Relaxed surfaces of RuNi13O14 (R-3)

Miller indices refer to the conventional cell with roughly a = 7.8 Å, c = 14.5 Å. A slab's termination, or an adsorbate's site, needn't be the most stable one. Unless it was free, the lattice is the bulk crystal's, which may come from another functional.

A (3-1-24) slab with CO added as an adsorbate (1 C, 52 Ni, 57 O and 4 Ru atoms, net moment 8 μB), relaxed in r2SCAN+U with the first 28 atoms held:
114
Lattice="6.6368 0 0 -2.6838 18.6047 0 0 0 20.8187" pbc="T T F"
Ru 3.953 5.298 5.861
O 4.62 0.645 6.027
O 0.632 1.964 6.041
O 3.267 3.255 6.034
O -0.653 4.617 6.041
O 1.919 5.977 6.027
O 4.631 7.334 6.041
O 0.637 8.636 6.03
Ni 5.283 9.308 6.027
O 3.289 9.96 6.026
Ni 1.307 10.629 6.039
O -0.701 11.3 5.96
Ni 3.93 11.965 6.036
O 1.944 12.63 6.033
Ni -0.04 13.3 6.034
O 4.598 13.957 6.035
O 0.619 15.287 6.019
O 3.273 16.602 6.028
Ni 1.279 17.266 6.018
O -0.721 17.926 6.028
Ni 2.622 1.29 6.058
Ni 5.288 2.627 6.058
Ni 1.299 3.95 6.054
Ni -0.03 6.653 6.056
Ni 2.622 7.979 6.051
Ni 2.612 14.616 6.052
Ni -1.374 15.94 6.052
Ni 3.927 18.589 6.059
O 1.272 17.268 8.048
Ni 4.612 0.654 8.099
O 2.62 1.305 8.117
Ni 0.628 1.976 8.109
O 5.272 2.643 8.111
Ni 3.28 3.304 8.099
O 1.288 3.968 8.109
Ni 5.934 4.633 8.106
O 3.941 5.29 8.128
Ni 1.953 5.958 8.092
O -0.043 6.622 8.108
Ni 4.599 7.273 8.096
O 2.615 7.95 8.103
Ni 0.627 8.613 8.096
O 5.261 9.256 8.088
Ni 3.286 9.942 8.09
O 1.316 10.607 8.096
Ru -0.707 11.285 8.098
O 3.904 11.96 8.091
Ni 1.934 12.627 8.098
O -0.044 13.316 8.097
Ni 4.589 13.953 8.099
O 2.597 14.617 8.114
Ni 0.615 15.288 8.09
O -1.378 15.94 8.116
Ni 3.266 16.6 8.099
Ni -0.73 17.927 8.101
O 3.914 18.588 8.12
O 4.617 0.681 10.223
Ni 2.614 1.324 10.213
O 0.625 1.981 10.198
Ni 5.276 2.667 10.207
O 3.278 3.309 10.2
Ni 1.285 3.979 10.205
O 5.934 4.641 10.246
Ni 3.947 5.302 10.209
O 1.951 5.972 10.194
Ni -0.045 6.627 10.201
O 4.601 7.301 10.195
Ni 2.609 7.959 10.197
O 0.619 8.629 10.193
Ni 5.264 9.282 10.211
O 3.277 9.952 10.19
Ni 1.285 10.612 10.211
Ni 3.926 11.94 10.213
O 1.933 12.601 10.195
Ni -0.059 13.253 10.222
O 4.595 13.924 10.196
Ni 2.604 14.588 10.213
O 0.6 15.226 10.213
Ni -1.378 15.914 10.214
O 3.29 16.58 10.219
Ru 1.264 17.257 10.212
O -0.759 17.934 10.215
Ni 3.907 18.599 10.22
O -0.716 11.273 10.262
O 1.309 3.964 12.247
Ni 1.937 5.983 12.248
O -0.04 6.665 12.245
Ni 4.584 7.312 12.246
Ni 4.598 0.631 12.287
O 2.61 1.308 12.278
Ni 0.624 1.955 12.251
O 5.259 2.623 12.251
Ni 3.274 3.287 12.255
O 3.907 5.313 12.25
O 2.6 7.966 12.267
Ni 0.615 8.645 12.258
O 5.256 9.287 12.282
Ni 3.263 9.951 12.254
O 1.275 10.612 12.282
Ni -0.725 11.275 12.294
O 3.919 11.938 12.282
Ni 1.929 12.601 12.26
O -0.063 13.254 12.29
Ni 4.581 13.926 12.26
O 2.594 14.585 12.275
Ni 0.597 15.243 12.277
O -1.386 15.912 12.277
Ni 3.265 16.577 12.276
O 1.26 17.248 12.348
Ni -0.748 17.913 12.274
O 3.906 18.584 12.283
Ru 5.928 4.64 12.543
C 5.929 4.642 14.327
O 5.93 4.643 15.491

A (3-1-24) slab with H2O added as an adsorbate (2 H, 52 Ni, 57 O and 4 Ru atoms, net moment 8 μB), relaxed in r2SCAN+U with the first 28 atoms held:
115
Lattice="6.6368 0 0 -2.6838 18.6047 0 0 0 20.8187" pbc="T T F"
Ru 3.953 5.298 5.861
O 4.62 0.645 6.027
O 0.632 1.964 6.041
O 3.267 3.255 6.034
O -0.653 4.617 6.041
O 1.919 5.977 6.027
O 4.631 7.334 6.041
O 0.637 8.636 6.03
Ni 5.283 9.308 6.027
O 3.289 9.96 6.026
Ni 1.307 10.629 6.039
O -0.701 11.3 5.96
Ni 3.93 11.965 6.036
O 1.944 12.63 6.033
Ni -0.04 13.3 6.034
O 4.598 13.957 6.035
O 0.619 15.287 6.019
O 3.273 16.602 6.028
Ni 1.279 17.266 6.018
O -0.721 17.926 6.028
Ni 2.622 1.29 6.058
Ni 5.288 2.627 6.058
Ni 1.299 3.95 6.054
Ni -0.03 6.653 6.056
Ni 2.622 7.979 6.051
Ni 2.612 14.616 6.052
Ni -1.374 15.94 6.052
Ni 3.927 18.589 6.059
O 1.273 17.267 8.048
Ni 4.613 0.654 8.098
O 2.62 1.306 8.117
Ni 0.629 1.978 8.111
O 5.272 2.645 8.109
Ni 3.28 3.305 8.102
O 1.285 3.969 8.116
Ni 5.932 4.632 8.1
O 3.939 5.292 8.127
Ni 1.949 5.957 8.095
O -0.046 6.62 8.114
Ni 4.6 7.272 8.097
O 2.615 7.949 8.105
Ni 0.627 8.612 8.096
O 5.261 9.256 8.089
Ni 3.286 9.942 8.089
O 1.316 10.607 8.096
Ru -0.707 11.285 8.097
O 3.904 11.961 8.091
Ni 1.934 12.627 8.097
O -0.043 13.315 8.096
Ni 4.59 13.954 8.098
O 2.598 14.617 8.114
Ni 0.616 15.288 8.089
O -1.377 15.939 8.115
Ni 3.267 16.601 8.098
Ni -0.729 17.928 8.1
O 3.916 18.589 8.12
O 4.619 0.67 10.211
Ni 2.617 1.323 10.216
O 0.631 1.985 10.201
Ni 5.276 2.655 10.208
O 3.279 3.309 10.2
Ni 1.291 3.976 10.227
O 5.924 4.635 10.235
Ni 3.937 5.306 10.212
O 1.932 5.974 10.197
Ni -0.047 6.631 10.221
O 4.609 7.303 10.197
Ni 2.61 7.962 10.198
O 0.62 8.631 10.191
Ni 5.265 9.285 10.211
O 3.278 9.954 10.187
Ni 1.286 10.615 10.209
Ni 3.927 11.942 10.211
O 1.934 12.602 10.193
Ni -0.059 13.253 10.22
O 4.596 13.924 10.195
Ni 2.604 14.588 10.211
O 0.6 15.221 10.214
Ni -1.376 15.914 10.212
O 3.292 16.578 10.217
Ru 1.265 17.251 10.211
O -0.757 17.931 10.211
Ni 3.911 18.598 10.219
O -0.716 11.275 10.261
O 5.263 2.577 12.249
Ni 1.948 5.989 12.246
Ni 4.582 7.315 12.247
Ni 3.266 9.959 12.25
Ni 4.601 0.626 12.278
O 2.613 1.298 12.28
Ni 0.627 1.953 12.252
Ni 3.307 3.292 12.257
O 1.355 3.95 12.314
O 3.884 5.349 12.251
O -0.021 6.708 12.322
O 2.606 7.983 12.268
Ni 0.618 8.658 12.252
O 5.255 9.3 12.286
O 1.277 10.622 12.283
Ni -0.724 11.28 12.292
O 3.92 11.943 12.283
Ni 1.93 12.605 12.257
O -0.062 13.256 12.292
Ni 4.583 13.928 12.257
O 2.596 14.584 12.276
Ni 0.598 15.242 12.276
O -1.385 15.909 12.278
Ni 3.267 16.576 12.274
Ni -0.743 17.912 12.27
O 3.913 18.573 12.282
Ru 5.941 4.644 12.403
O 1.262 17.239 12.352
O -0.426 4.814 14.556
H -0.216 5.759 14.588
H 0.429 4.369 14.655

A (3-1-24) slab with H2O added as an adsorbate (2 H, 52 Ni, 57 O and 4 Ru atoms, net moment 8 μB), relaxed in r2SCAN+U with the first 28 atoms held:
115
Lattice="6.6368 0 0 -2.6838 18.6047 0 0 0 20.8187" pbc="T T F"
Ru 3.953 5.298 5.861
O 4.62 0.645 6.027
O 0.632 1.964 6.041
O 3.267 3.255 6.034
O -0.653 4.617 6.041
O 1.919 5.977 6.027
O 4.631 7.334 6.041
O 0.637 8.636 6.03
Ni 5.283 9.308 6.027
O 3.289 9.96 6.026
Ni 1.307 10.629 6.039
O -0.701 11.3 5.96
Ni 3.93 11.965 6.036
O 1.944 12.63 6.033
Ni -0.04 13.3 6.034
O 4.598 13.957 6.035
O 0.619 15.287 6.019
O 3.273 16.602 6.028
Ni 1.279 17.266 6.018
O -0.721 17.926 6.028
Ni 2.622 1.29 6.058
Ni 5.288 2.627 6.058
Ni 1.299 3.95 6.054
Ni -0.03 6.653 6.056
Ni 2.622 7.979 6.051
Ni 2.612 14.616 6.052
Ni -1.374 15.94 6.052
Ni 3.927 18.589 6.059
O 1.272 17.267 8.05
Ni 4.612 0.655 8.1
O 2.62 1.305 8.119
Ni 0.629 1.979 8.111
O 5.27 2.637 8.113
Ni 3.283 3.306 8.102
O 1.297 3.966 8.111
Ni 5.936 4.636 8.093
O 3.932 5.293 8.129
Ni 1.952 5.957 8.103
O -0.04 6.629 8.108
Ni 4.598 7.271 8.098
O 2.613 7.949 8.108
Ni 0.626 8.612 8.095
O 5.259 9.257 8.09
Ni 3.284 9.939 8.09
O 1.314 10.608 8.097
Ru -0.708 11.285 8.097
O 3.902 11.961 8.092
Ni 1.933 12.626 8.097
O -0.044 13.316 8.096
Ni 4.588 13.953 8.098
O 2.597 14.617 8.114
Ni 0.615 15.289 8.089
O -1.378 15.94 8.116
Ni 3.266 16.6 8.098
Ni -0.73 17.928 8.1
O 3.914 18.588 8.12
O 4.62 0.683 10.225
Ni 2.615 1.324 10.215
O 0.623 1.979 10.201
Ni 5.283 2.672 10.214
O 3.287 3.307 10.212
Ni 1.289 3.979 10.221
O 5.947 4.638 10.156
Ni 3.948 5.3 10.219
O 1.95 5.967 10.232
Ni -0.042 6.626 10.207
O 4.596 7.3 10.196
Ni 2.603 7.952 10.209
O 0.614 8.63 10.193
Ni 5.258 9.282 10.209
O 3.273 9.953 10.189
Ni 1.281 10.612 10.209
Ni 3.923 11.941 10.21
O 1.93 12.601 10.194
Ni -0.061 13.253 10.219
O 4.594 13.924 10.195
Ni 2.602 14.588 10.211
O 0.599 15.227 10.213
Ni -1.379 15.914 10.212
O 3.289 16.578 10.218
Ru 1.264 17.257 10.213
O -0.759 17.931 10.214
Ni 3.907 18.598 10.218
O -0.72 11.274 10.26
Ni 4.569 7.321 12.247
Ni 0.601 8.647 12.245
Ni 3.256 9.959 12.25
Ni 4.595 0.627 12.283
O 2.613 1.294 12.281
Ni 0.627 1.935 12.256
O 5.258 2.612 12.302
Ni 3.268 3.285 12.264
O 1.291 3.906 12.281
O 3.929 5.306 12.269
Ni 1.946 5.975 12.337
O -0.095 6.68 12.262
O 2.593 7.993 12.283
O 5.25 9.3 12.286
O 1.267 10.618 12.284
Ni -0.73 11.279 12.29
O 3.914 11.943 12.283
Ni 1.925 12.603 12.257
O -0.066 13.256 12.291
Ni 4.578 13.927 12.257
O 2.592 14.584 12.276
Ni 0.595 15.241 12.275
O -1.387 15.909 12.278
Ni 3.263 16.574 12.274
Ni -0.747 17.906 12.271
O 3.905 18.573 12.285
O 1.26 17.242 12.352
Ru 5.913 4.627 12.483
H 0.826 5.408 14.312
O 1.706 5.832 14.423
H 1.518 6.715 14.758

A (3-1-24) slab with H2O added as an adsorbate (2 H, 52 Ni, 57 O and 4 Ru atoms, net moment 8 μB), relaxed in r2SCAN+U with the first 28 atoms held:
115
Lattice="6.6368 0 0 -2.6838 18.6047 0 0 0 20.8187" pbc="T T F"
Ru 3.953 5.298 5.861
O 4.62 0.645 6.027
O 0.632 1.964 6.041
O 3.267 3.255 6.034
O -0.653 4.617 6.041
O 1.919 5.977 6.027
O 4.631 7.334 6.041
O 0.637 8.636 6.03
Ni 5.283 9.308 6.027
O 3.289 9.96 6.026
Ni 1.307 10.629 6.039
O -0.701 11.3 5.96
Ni 3.93 11.965 6.036
O 1.944 12.63 6.033
Ni -0.04 13.3 6.034
O 4.598 13.957 6.035
O 0.619 15.287 6.019
O 3.273 16.602 6.028
Ni 1.279 17.266 6.018
O -0.721 17.926 6.028
Ni 2.622 1.29 6.058
Ni 5.288 2.627 6.058
Ni 1.299 3.95 6.054
Ni -0.03 6.653 6.056
Ni 2.622 7.979 6.051
Ni 2.612 14.616 6.052
Ni -1.374 15.94 6.052
Ni 3.927 18.589 6.059
O 1.271 17.267 8.049
Ni 4.61 0.655 8.101
O 2.617 1.306 8.122
Ni 0.628 1.978 8.119
O 5.27 2.637 8.111
Ni 3.281 3.304 8.101
O 1.294 3.965 8.11
Ni 5.933 4.63 8.093
O 3.934 5.295 8.128
Ni 1.951 5.956 8.094
O -0.042 6.629 8.109
Ni 4.6 7.271 8.096
O 2.617 7.951 8.106
Ni 0.628 8.612 8.096
O 5.261 9.255 8.091
Ni 3.286 9.941 8.089
O 1.315 10.606 8.098
Ru -0.707 11.285 8.098
O 3.903 11.959 8.092
Ni 1.934 12.627 8.097
O -0.044 13.315 8.097
Ni 4.589 13.954 8.098
O 2.597 14.615 8.113
Ni 0.615 15.29 8.089
O -1.378 15.94 8.115
Ni 3.266 16.601 8.099
Ni -0.731 17.93 8.102
O 3.913 18.59 8.122
O 4.611 0.687 10.224
Ni 2.607 1.327 10.225
O 0.622 1.986 10.231
Ni 5.28 2.671 10.217
O 3.279 3.318 10.202
Ni 1.285 3.978 10.221
O 5.945 4.641 10.158
Ni 3.95 5.304 10.214
O 1.951 5.978 10.2
Ni -0.042 6.625 10.21
O 4.609 7.296 10.204
Ni 2.611 7.96 10.198
O 0.618 8.625 10.197
Ni 5.264 9.282 10.211
O 3.277 9.951 10.191
Ni 1.284 10.612 10.21
Ni 3.925 11.941 10.211
O 1.932 12.599 10.194
Ni -0.06 13.254 10.219
O 4.595 13.922 10.195
Ni 2.602 14.587 10.21
O 0.599 15.226 10.212
Ni -1.379 15.916 10.212
O 3.286 16.572 10.211
Ru 1.262 17.259 10.213
O -0.759 17.934 10.216
Ni 3.904 18.603 10.22
O -0.717 11.271 10.262
Ni 3.259 3.287 12.247
Ni 4.597 0.632 12.284
O 2.622 1.298 12.291
Ni 0.611 1.939 12.333
O 5.214 2.65 12.276
O 1.326 4.018 12.284
O 3.907 5.329 12.282
Ni 1.948 5.995 12.253
O -0.041 6.664 12.295
Ni 4.58 7.322 12.254
O 2.601 7.978 12.273
Ni 0.612 8.65 12.254
O 5.255 9.292 12.287
Ni 3.261 9.958 12.252
O 1.273 10.614 12.284
Ni -0.726 11.279 12.292
O 3.918 11.939 12.283
Ni 1.927 12.604 12.257
O -0.065 13.253 12.291
Ni 4.579 13.928 12.257
O 2.591 14.581 12.275
Ni 0.594 15.244 12.275
O -1.389 15.906 12.276
Ni 3.258 16.575 12.269
Ni -0.756 17.91 12.272
O 3.89 18.553 12.266
O 1.249 17.242 12.351
Ru 5.915 4.658 12.476
H 0.049 3.057 14.322
O 0.456 2.17 14.423
H 1.341 2.335 14.768

A (3-1-24) slab with H2O added as an adsorbate (2 H, 52 Ni, 57 O and 4 Ru atoms, net moment 8 μB), relaxed in r2SCAN+U with the first 28 atoms held:
115
Lattice="6.6368 0 0 -2.6838 18.6047 0 0 0 20.8187" pbc="T T F"
Ru 3.953 5.298 5.861
O 4.62 0.645 6.027
O 0.632 1.964 6.041
O 3.267 3.255 6.034
O -0.653 4.617 6.041
O 1.919 5.977 6.027
O 4.631 7.334 6.041
O 0.637 8.636 6.03
Ni 5.283 9.308 6.027
O 3.289 9.96 6.026
Ni 1.307 10.629 6.039
O -0.701 11.3 5.96
Ni 3.93 11.965 6.036
O 1.944 12.63 6.033
Ni -0.04 13.3 6.034
O 4.598 13.957 6.035
O 0.619 15.287 6.019
O 3.273 16.602 6.028
Ni 1.279 17.266 6.018
O -0.721 17.926 6.028
Ni 2.622 1.29 6.058
Ni 5.288 2.627 6.058
Ni 1.299 3.95 6.054
Ni -0.03 6.653 6.056
Ni 2.622 7.979 6.051
Ni 2.612 14.616 6.052
Ni -1.374 15.94 6.052
Ni 3.927 18.589 6.059
O 1.272 17.268 8.049
Ni 4.611 0.655 8.1
O 2.618 1.308 8.119
Ni 0.626 1.98 8.113
O 5.267 2.642 8.113
Ni 3.28 3.305 8.11
O 1.292 3.967 8.116
Ni 5.931 4.632 8.099
O 3.934 5.291 8.136
Ni 1.952 5.955 8.095
O -0.041 6.625 8.108
Ni 4.601 7.27 8.097
O 2.617 7.949 8.105
Ni 0.629 8.613 8.095
O 5.262 9.255 8.089
Ni 3.288 9.941 8.089
O 1.317 10.608 8.096
Ru -0.706 11.285 8.097
O 3.905 11.96 8.091
Ni 1.935 12.627 8.097
O -0.043 13.315 8.096
Ni 4.589 13.953 8.098
O 2.597 14.616 8.113
Ni 0.615 15.289 8.089
O -1.379 15.938 8.114
Ni 3.266 16.601 8.098
Ni -0.731 17.928 8.1
O 3.913 18.59 8.12
O 4.616 0.676 10.219
Ni 2.611 1.322 10.214
O 0.624 1.991 10.205
Ni 5.27 2.661 10.222
O 3.273 3.313 10.239
Ni 1.289 3.978 10.227
O 5.936 4.644 10.181
Ni 3.95 5.298 10.227
O 1.955 5.967 10.204
Ni -0.039 6.635 10.205
O 4.608 7.299 10.197
Ni 2.615 7.961 10.197
O 0.625 8.634 10.19
Ni 5.268 9.285 10.209
O 3.281 9.953 10.188
Ni 1.288 10.615 10.208
Ni 3.928 11.941 10.21
O 1.935 12.601 10.193
Ni -0.059 13.253 10.219
O 4.595 13.922 10.194
Ni 2.603 14.587 10.21
O 0.599 15.222 10.212
Ni -1.38 15.912 10.21
O 3.287 16.577 10.216
Ru 1.261 17.253 10.211
O -0.764 17.925 10.206
Ni 3.905 18.597 10.218
O -0.714 11.274 10.26
Ni 1.948 6.003 12.247
Ni 4.597 7.326 12.249
Ni 4.589 0.621 12.283
O 2.589 1.27 12.262
Ni 0.614 1.932 12.255
O 5.281 2.583 12.267
Ni 3.272 3.256 12.336
O 1.277 3.992 12.316
O 3.923 5.353 12.298
O -0.016 6.695 12.265
O 2.611 7.98 12.271
Ni 0.622 8.655 12.252
O 5.26 9.299 12.285
Ni 3.268 9.959 12.25
O 1.28 10.619 12.283
Ni -0.722 11.28 12.291
O 3.921 11.941 12.283
Ni 1.931 12.603 12.257
O -0.062 13.253 12.291
Ni 4.581 13.925 12.257
O 2.594 14.581 12.275
Ni 0.595 15.239 12.275
O -1.389 15.904 12.277
Ni 3.261 16.571 12.273
Ni -0.752 17.902 12.266
O 3.899 18.566 12.281
O 1.257 17.233 12.35
Ru 5.933 4.645 12.459
O 3.412 3.324 14.444
H 4.245 3.821 14.496
H 2.725 3.933 14.737

A (3-1-24) slab with H2O added as an adsorbate (2 H, 52 Ni, 57 O and 4 Ru atoms, net moment 6 μB), relaxed in r2SCAN+U with the first 28 atoms held:
115
Lattice="6.6368 0 0 -2.6838 18.6047 0 0 0 20.8187" pbc="T T F"
Ru 3.953 5.298 5.861
O 4.62 0.645 6.027
O 0.632 1.964 6.041
O 3.267 3.255 6.034
O -0.653 4.617 6.041
O 1.919 5.977 6.027
O 4.631 7.334 6.041
O 0.637 8.636 6.03
Ni 5.283 9.308 6.027
O 3.289 9.96 6.026
Ni 1.307 10.629 6.039
O -0.701 11.3 5.96
Ni 3.93 11.965 6.036
O 1.944 12.63 6.033
Ni -0.04 13.3 6.034
O 4.598 13.957 6.035
O 0.619 15.287 6.019
O 3.273 16.602 6.028
Ni 1.279 17.266 6.018
O -0.721 17.926 6.028
Ni 2.622 1.29 6.058
Ni 5.288 2.627 6.058
Ni 1.299 3.95 6.054
Ni -0.03 6.653 6.056
Ni 2.622 7.979 6.051
Ni 2.612 14.616 6.052
Ni -1.374 15.94 6.052
Ni 3.927 18.589 6.059
O 1.274 17.267 8.048
Ni 4.617 0.654 8.1
O 2.628 1.309 8.116
Ni 0.637 1.977 8.111
O 5.274 2.637 8.101
Ni 3.286 3.314 8.115
O 1.29 3.967 8.105
Ni 5.922 4.634 8.101
Ni 1.95 5.954 8.112
O -0.05 6.631 8.1
Ni 4.586 7.266 8.127
O 2.605 7.947 8.119
Ni 0.614 8.604 8.117
O 5.252 9.248 8.097
Ni 3.276 9.937 8.098
O 1.303 10.594 8.104
Ru -0.717 11.282 8.1
O 3.894 11.958 8.093
Ni 1.926 12.625 8.099
O -0.05 13.312 8.095
Ni 4.586 13.955 8.099
O 2.595 14.617 8.114
Ni 0.614 15.289 8.089
O -1.377 15.942 8.115
Ni 3.268 16.603 8.1
Ni -0.725 17.931 8.102
O 3.92 18.59 8.119
O 3.927 5.299 8.234
Ni 6.61 0.004 10.223
O 4.64 0.683 10.227
Ni 2.639 1.329 10.222
O 0.654 1.98 10.199
Ni 5.299 2.668 10.197
O 3.298 3.305 10.215
Ni 1.307 3.96 10.215
O 5.942 4.61 10.173
Ni 3.941 5.305 10.249
O 1.906 5.968 10.223
Ni -0.087 6.545 10.207
Ni 2.568 7.948 10.23
Ni 5.24 9.277 10.237
O 3.243 9.948 10.198
Ni 1.256 10.603 10.218
Ni 3.907 11.946 10.211
O 1.917 12.603 10.191
Ni -0.069 13.26 10.219
O 4.588 13.932 10.193
Ni 2.599 14.597 10.21
O 0.598 15.235 10.209
Ni -1.375 15.925 10.213
O 3.298 16.59 10.219
Ru 1.275 17.266 10.213
O -0.747 17.939 10.216
O 4.602 7.301 10.259
O 0.569 8.578 10.259
O -0.735 11.277 10.26
O 5.357 2.722 12.23
O 6.612 0.003 12.287
Ni 4.64 0.665 12.283
O 2.667 1.317 12.287
Ni 0.672 1.986 12.264
Ni 3.37 3.312 12.278
O 1.389 3.934 12.285
O 3.935 5.352 12.289
Ni 1.97 5.883 12.262
Ni 4.464 7.383 12.339
O 2.514 7.958 12.288
Ni 0.569 8.705 12.337
O 5.188 9.367 12.302
Ni 3.221 9.991 12.258
O 1.25 10.64 12.283
Ni -0.761 11.314 12.294
O 3.889 11.974 12.279
Ni 1.91 12.63 12.256
O -0.076 13.278 12.288
Ni 4.571 13.952 12.257
O 2.588 14.608 12.271
Ni 0.597 15.266 12.273
O -1.381 15.932 12.277
Ni 3.275 16.601 12.277
O 1.279 17.269 12.347
Ni -0.722 17.936 12.277
Ru -0.613 4.778 12.403
O -0.263 6.914 12.891
H -0.271 6.54 13.827
O -0.582 4.977 14.398
H 0.195 4.529 14.753

A (3-1-24) slab with H2O added as an adsorbate (2 H, 52 Ni, 57 O and 4 Ru atoms, net moment 4 μB), relaxed in r2SCAN+U with the first 28 atoms held:
115
Lattice="6.6368 0 0 -2.6838 18.6047 0 0 0 20.8187" pbc="T T F"
Ru 3.953 5.298 5.861
O 4.62 0.645 6.027
O 0.632 1.964 6.041
O 3.267 3.255 6.034
O -0.653 4.617 6.041
O 1.919 5.977 6.027
O 4.631 7.334 6.041
O 0.637 8.636 6.03
Ni 5.283 9.308 6.027
O 3.289 9.96 6.026
Ni 1.307 10.629 6.039
O -0.701 11.3 5.96
Ni 3.93 11.965 6.036
O 1.944 12.63 6.033
Ni -0.04 13.3 6.034
O 4.598 13.957 6.035
O 0.619 15.287 6.019
O 3.273 16.602 6.028
Ni 1.279 17.266 6.018
O -0.721 17.926 6.028
Ni 2.622 1.29 6.058
Ni 5.288 2.627 6.058
Ni 1.299 3.95 6.054
Ni -0.03 6.653 6.056
Ni 2.622 7.979 6.051
Ni 2.612 14.616 6.052
Ni -1.374 15.94 6.052
Ni 3.927 18.589 6.059
Ni 4.606 0.657 8.106
O 2.614 1.309 8.124
Ni 0.624 1.98 8.124
O 5.264 2.632 8.113
Ni 3.279 3.312 8.119
O 1.294 3.961 8.106
Ni 5.923 4.634 8.103
Ni 1.953 5.95 8.113
O -0.041 6.632 8.105
Ni 4.594 7.257 8.116
O 2.615 7.948 8.109
Ni 0.625 8.608 8.101
O 5.258 9.25 8.092
Ni 3.285 9.936 8.093
O 1.314 10.603 8.099
Ru -0.709 11.281 8.099
O 3.902 11.957 8.092
Ni 1.932 12.625 8.098
O -0.046 13.312 8.097
Ni 4.587 13.953 8.099
O 2.595 14.614 8.113
Ni 0.613 15.289 8.089
O -1.38 15.94 8.116
Ni 3.264 16.602 8.099
O 1.269 17.267 8.05
Ni -0.733 17.932 8.104
O 3.911 18.591 8.123
O 3.919 5.294 8.235
O 5.952 4.64 10.123
Ni 6.581 0 10.225
O 4.605 0.691 10.236
Ni 2.599 1.328 10.234
O 0.613 1.982 10.241
Ni 5.276 2.682 10.228
O 3.265 3.31 10.233
Ni 1.27 3.979 10.225
O 1.945 5.976 10.23
Ni -0.05 6.614 10.218
O 4.603 7.3 10.225
Ni 2.606 7.953 10.209
O 0.614 8.621 10.207
Ni 5.261 9.277 10.217
O 3.273 9.947 10.196
Ni 1.28 10.607 10.213
Ni 3.922 11.938 10.212
O 1.929 12.596 10.195
Ni -0.063 13.251 10.219
O 4.592 13.92 10.195
Ni 2.599 14.586 10.21
O 0.596 15.226 10.212
Ni -1.383 15.916 10.212
O 3.281 16.572 10.214
Ru 1.257 17.261 10.215
O -0.765 17.935 10.22
Ni 3.953 5.294 10.252
O -0.721 11.268 10.263
Ni 4.589 0.628 12.294
O 2.612 1.298 12.306
O 5.206 2.665 12.296
Ni 3.242 3.279 12.271
O 1.285 4.013 12.29
O 3.919 5.307 12.346
Ni 1.933 5.991 12.27
O -0.058 6.658 12.298
Ni 4.577 7.32 12.272
O 2.595 7.968 12.287
Ni 0.607 8.646 12.267
O 5.249 9.289 12.296
Ni 3.257 9.955 12.257
O 1.269 10.612 12.287
Ni -0.73 11.277 12.294
O 3.913 11.937 12.284
Ni 1.923 12.601 12.258
O -0.069 13.251 12.29
Ni 4.574 13.925 12.257
O 2.587 14.58 12.275
Ni 0.589 15.241 12.273
O -1.394 15.904 12.276
Ni 3.253 16.573 12.271
Ni -0.763 17.907 12.275
O 3.883 18.554 12.274
Ni 0.6 1.936 12.35
O 1.243 17.242 12.351
Ru 5.907 4.647 12.547
O 0.47 2.192 14.439
H 0.12 3.107 14.355
H 1.363 2.292 14.786

A (3-1-24) slab (52 Ni, 56 O and 4 Ru atoms, net moment 8 μB), relaxed in r2SCAN+U with the first 28 atoms held:
112
Lattice="6.6368 0 0 -2.6838 18.6047 0 0 0 20.8187" pbc="T T F"
Ru 3.953 5.298 5.861
O 4.62 0.645 6.027
O 0.632 1.964 6.041
O 3.267 3.255 6.034
O -0.653 4.617 6.041
O 1.919 5.977 6.027
O 4.631 7.334 6.041
O 0.637 8.636 6.03
Ni 5.283 9.308 6.027
O 3.289 9.96 6.026
Ni 1.307 10.629 6.039
O -0.701 11.3 5.96
Ni 3.93 11.965 6.036
O 1.944 12.63 6.033
Ni -0.04 13.3 6.034
O 4.598 13.957 6.035
O 0.619 15.287 6.019
O 3.273 16.602 6.028
Ni 1.279 17.266 6.018
O -0.721 17.926 6.028
Ni 2.622 1.29 6.058
Ni 5.288 2.627 6.058
Ni 1.299 3.95 6.054
Ni -0.03 6.653 6.056
Ni 2.622 7.979 6.051
Ni 2.612 14.616 6.052
Ni -1.374 15.94 6.052
Ni 3.927 18.589 6.059
O 1.271 17.267 8.049
Ni 4.611 0.655 8.099
O 2.618 1.306 8.119
Ni 0.627 1.978 8.111
O 5.27 2.639 8.11
Ni 3.281 3.305 8.1
O 1.291 3.966 8.111
Ni 5.931 4.632 8.095
O 3.935 5.293 8.128
Ni 1.95 5.957 8.094
O -0.042 6.626 8.108
Ni 4.6 7.271 8.097
O 2.617 7.95 8.105
Ni 0.628 8.612 8.096
O 5.261 9.256 8.09
Ni 3.287 9.941 8.09
O 1.316 10.608 8.096
Ru -0.707 11.285 8.098
O 3.904 11.961 8.091
Ni 1.934 12.627 8.097
O -0.044 13.315 8.097
Ni 4.589 13.953 8.098
O 2.597 14.617 8.114
Ni 0.615 15.289 8.089
O -1.378 15.94 8.116
Ni 3.266 16.601 8.099
Ni -0.73 17.928 8.1
O 3.914 18.589 8.121
O 4.615 0.68 10.221
Ni 2.611 1.324 10.215
O 0.623 1.987 10.206
Ni 5.276 2.664 10.214
O 3.282 3.311 10.203
Ni 1.289 3.979 10.217
O 5.941 4.644 10.184
Ni 3.945 5.304 10.217
O 1.948 5.97 10.201
Ni -0.041 6.632 10.211
O 4.606 7.296 10.201
Ni 2.612 7.958 10.2
O 0.621 8.63 10.192
Ni 5.265 9.282 10.211
O 3.279 9.952 10.189
Ni 1.286 10.613 10.21
Ni 3.927 11.94 10.212
O 1.934 12.601 10.194
Ni -0.059 13.252 10.221
O 4.595 13.924 10.196
Ni 2.603 14.588 10.212
O 0.599 15.226 10.214
Ni -1.379 15.914 10.213
O 3.288 16.58 10.219
Ru 1.262 17.256 10.213
O -0.761 17.934 10.214
Ni 3.906 18.6 10.221
O -0.716 11.274 10.261
Ni 4.594 0.628 12.284
O 2.602 1.3 12.281
Ni 0.617 1.955 12.26
O 5.245 2.601 12.271
Ni 3.269 3.283 12.255
O 1.32 3.961 12.284
O 3.892 5.317 12.271
Ni 1.941 5.986 12.257
O -0.028 6.681 12.277
Ni 4.589 7.309 12.254
O 2.608 7.972 12.27
Ni 0.617 8.647 12.253
O 5.256 9.291 12.284
Ni 3.265 9.952 12.252
O 1.277 10.615 12.283
Ni -0.724 11.275 12.292
O 3.92 11.939 12.282
Ni 1.929 12.601 12.258
O -0.063 13.254 12.291
Ni 4.581 13.925 12.258
O 2.594 14.584 12.275
Ni 0.595 15.241 12.276
O -1.389 15.91 12.277
Ni 3.262 16.575 12.275
Ni -0.751 17.911 12.272
O 3.904 18.58 12.285
Ru 5.924 4.637 12.447
O 1.257 17.242 12.352
